Relaxed structures from a DFT study of these cases:
- an inhibitor layer of 2,2,6,6-tetramethyl-3,5-heptanedione (enol) (bound by Hthd → C11H19O2* + ½ H2) on bare Cu(111)
- a full inhibitor layer of 2,2,6,6-tetramethyl-3,5-heptanedione (enol) (bound by Hthd → C11H19O2* + ½ H2) on bare Cu(111)

They can include metastable forms and reference structures, such as a clean host or a free molecule. Learned potentials proposed many of the starting structures, and made any amorphous part.

A slab (C11Cu108H19O2), relaxed in r2SCAN+rVV10 with the first 54 atoms held:
140
Lattice="13.0813 0 0 -6.5407 11.3288 0 0 0 27.5" pbc="T T F"
Cu 2.907 0 6
Cu 7.267 0 6
Cu 11.628 0 6
Cu 0.727 1.259 6
Cu 5.087 1.259 6
Cu 9.448 1.259 6
Cu -1.454 2.518 6
Cu 2.907 2.518 6
Cu 7.267 2.518 6
Cu 0.727 3.776 6
Cu 5.087 3.776 6
Cu 9.448 3.776 6
Cu -1.454 5.035 6
Cu 2.907 5.035 6
Cu 7.267 5.035 6
Cu -3.634 6.294 6
Cu 0.727 6.294 6
Cu 5.087 6.294 6
Cu -1.454 7.553 6
Cu 2.907 7.553 6
Cu 7.267 7.553 6
Cu -3.634 8.811 6
Cu 0.727 8.811 6
Cu 5.087 8.811 6
Cu -5.814 10.07 6
Cu -1.453 10.07 6
Cu 2.907 10.07 6
Cu 1.454 0 8.055
Cu 5.814 0 8.055
Cu 10.174 0 8.055
Cu -0.727 1.259 8.055
Cu 3.634 1.259 8.055
Cu 7.994 1.259 8.055
Cu 1.454 2.518 8.055
Cu 5.814 2.518 8.055
Cu 10.174 2.518 8.055
Cu -0.727 3.776 8.055
Cu 3.634 3.776 8.055
Cu 7.994 3.776 8.055
Cu -2.907 5.035 8.055
Cu 1.454 5.035 8.055
Cu 5.814 5.035 8.055
Cu -0.727 6.294 8.055
Cu 3.634 6.294 8.055
Cu 7.994 6.294 8.055
Cu -2.907 7.553 8.055
Cu 1.454 7.553 8.055
Cu 5.814 7.553 8.055
Cu -5.087 8.811 8.055
Cu -0.727 8.811 8.055
Cu 3.634 8.811 8.055
Cu -2.907 10.07 8.055
Cu 1.454 10.07 8.055
Cu 5.814 10.07 8.055
Cu 2.171 1.247 10.094
Cu 10.893 1.244 10.086
Cu 6.539 1.256 10.113
Cu -0.002 2.505 10.089
Cu 4.352 2.502 10.087
Cu 8.714 2.516 10.133
Cu 2.178 3.767 10.091
Cu 6.541 3.764 10.115
Cu 10.885 3.767 10.132
Cu -0.018 5.021 10.113
Cu 4.354 5.03 10.089
Cu 8.717 5.016 10.133
Cu -2.192 6.274 10.114
Cu 2.18 6.284 10.087
Cu 6.538 6.275 10.115
Cu -0.005 7.54 10.087
Cu 4.354 7.548 10.091
Cu 8.714 7.532 10.114
Cu -2.196 8.801 10.089
Cu 2.173 8.8 10.094
Cu 6.529 8.803 10.092
Cu -4.377 10.061 10.091
Cu -0.014 10.055 10.091
Cu 4.352 10.059 10.097
Cu -2.194 11.311 10.087
Cu 2.168 11.311 10.089
Cu 6.531 11.318 10.098
Cu 0.723 1.232 12.14
Cu 5.047 1.225 12.119
Cu 9.457 1.191 12.117
Cu 2.884 2.492 12.132
Cu 11.648 2.455 12.116
Cu 0.737 3.743 12.128
Cu 5.025 3.76 12.097
Cu 2.887 5.023 12.134
Cu 0.745 6.293 12.118
Cu 5.053 6.293 12.133
Cu 2.899 7.539 12.137
Cu -1.441 7.579 12.098
Cu 7.237 7.567 12.145
Cu -3.651 8.822 12.133
Cu 0.726 8.8 12.134
Cu 5.071 8.798 12.138
Cu 2.898 10.04 12.139
Cu -1.469 10.062 12.134
Cu 7.252 10.059 12.138
Cu -3.652 11.31 12.136
Cu 0.715 11.285 12.129
Cu 5.083 11.295 12.141
Cu 7.212 2.438 12.175
Cu 9.47 3.7 12.191
Cu -1.386 5.025 12.172
Cu 7.211 5.073 12.161
Cu 9.414 6.344 12.161
O 7.851 3.739 13.74
O -2.811 5.105 13.739
H 5.324 3.422 14.319
H -1.294 7.152 14.334
H -0.287 4.829 14.51
H 6.835 1.412 14.554
C 7.952 3.848 15.022
C 10.131 5.075 15.021
C 5.495 3.686 15.369
C -1.577 7.11 15.393
H 5.413 4.772 15.464
H -2.472 7.723 15.527
C 6.958 1.659 15.613
C 9.013 4.511 15.641
C -0.548 4.826 15.574
C -1.807 5.663 15.846
H 7.923 1.268 15.943
C 6.859 3.174 15.851
H -0.685 3.788 15.886
H 4.696 3.221 15.95
H -0.758 7.554 15.962
H 0.298 5.247 16.121
H 6.166 1.149 16.166
H 8.992 4.548 16.715
C 6.983 3.449 17.35
C -2.085 5.66 17.35
H 6.93 4.517 17.572
H -2.974 6.242 17.6
H -2.205 4.647 17.741
H 7.91 3.048 17.763
H 6.155 2.96 17.867
H -1.236 6.113 17.865
